Relaxed crystal structures

TiGe2 (Cmcm), relaxed in PBEsol:
{"group": "Cmcm", "cell": {"a": 3.638, "b": 14.102, "c": 3.671}, "sites": [["Ti", "4c", 0, 0.1049, 0.25], ["Ge", "4c", 0, 0.4372, 0.25], ["Ge", "4c", 0, 0.7499, 0.25]]}

ReAlGe (Cmcm), relaxed in r2SCAN:
{"group": "Cmcm", "cell": {"a": 4.573, "b": 8.132, "c": 4.608}, "sites": [["Re", "4c", 0, 0.2521, 0.25], ["Al", "4c", 0, 0.5826, 0.25], ["Ge", "4c", 0, 0.9076, 0.25]]}

MoAlGe (Cmcm), relaxed in r2SCAN:
{"group": "Cmcm", "cell": {"a": 4.616, "b": 8.423, "c": 4.657}, "sites": [["Mo", "4c", 0, 0.2519, 0.25], ["Al", "4c", 0, 0.5806, 0.25], ["Ge", "4c", 0, 0.9061, 0.25]]}

TcGaGe (Cmcm), relaxed in PBEsol:
{"group": "Cmcm", "cell": {"a": 4.565, "b": 8.154, "c": 4.566}, "sites": [["Tc", "4c", 0, 0.2486, 0.25], ["Ga", "4c", 0, 0.5815, 0.25], ["Ge", "4c", 0, 0.9066, 0.25]]}

NbGaGe (Cmcm), relaxed in r2SCAN:
{"group": "Cmcm", "cell": {"a": 3.68, "b": 14.116, "c": 3.766}, "sites": [["Nb", "4c", 0, 0.1056, 0.25], ["Ga", "4c", 0, 0.4412, 0.25], ["Ge", "4c", 0, 0.7499, 0.25]]}

TaAlGe (Cmcm), relaxed in PBEsol:
{"group": "Cmcm", "cell": {"a": 3.692, "b": 13.577, "c": 3.841}, "sites": [["Ta", "4c", 0, 0.101, 0.25], ["Al", "4c", 0, 0.4387, 0.25], ["Ge", "4c", 0, 0.7502, 0.25]]}

HfGaGe (Cmcm), relaxed in PBEsol:
{"group": "Cmcm", "cell": {"a": 3.821, "b": 14.304, "c": 3.818}, "sites": [["Hf", "4c", 0, 0.1019, 0.25], ["Ga", "4c", 0, 0.4435, 0.25], ["Ge", "4c", 0, 0.7518, 0.25]]}
